Relaxed crystal structures

Li2BaSiSe4 (I-42m), relaxed in r2SCAN:
{"group": "I-42m", "cell": {"a": 6.949, "c": 8.378}, "sites": [["Li", "4d", 0, 0.5, 0.25], ["Ba", "2a", 0, 0, 0], ["Si", "2b", 0, 0, 0.5], ["Se", "8i", 0.1895, 0.1895, 0.3433]]}

Cs2SiTeSe2 (C2/m), relaxed in r2SCAN:
{"group": "C2/m", "cell": {"a": 14.245, "b": 7.681, "c": 10.467, "beta": 122.49}, "sites": [["Cs", "4i", 0.1892, 0, 0.8211], ["Cs", "4i", 0.4126, 0, 0.6249], ["Si", "4i", 0.1214, 0, 0.1876], ["Se", "4i", 0.2902, 0, 0.2234], ["Se", "4i", 0.1122, 0, 0.3929], ["Te", "4g", 0, 0.245, 0]]}
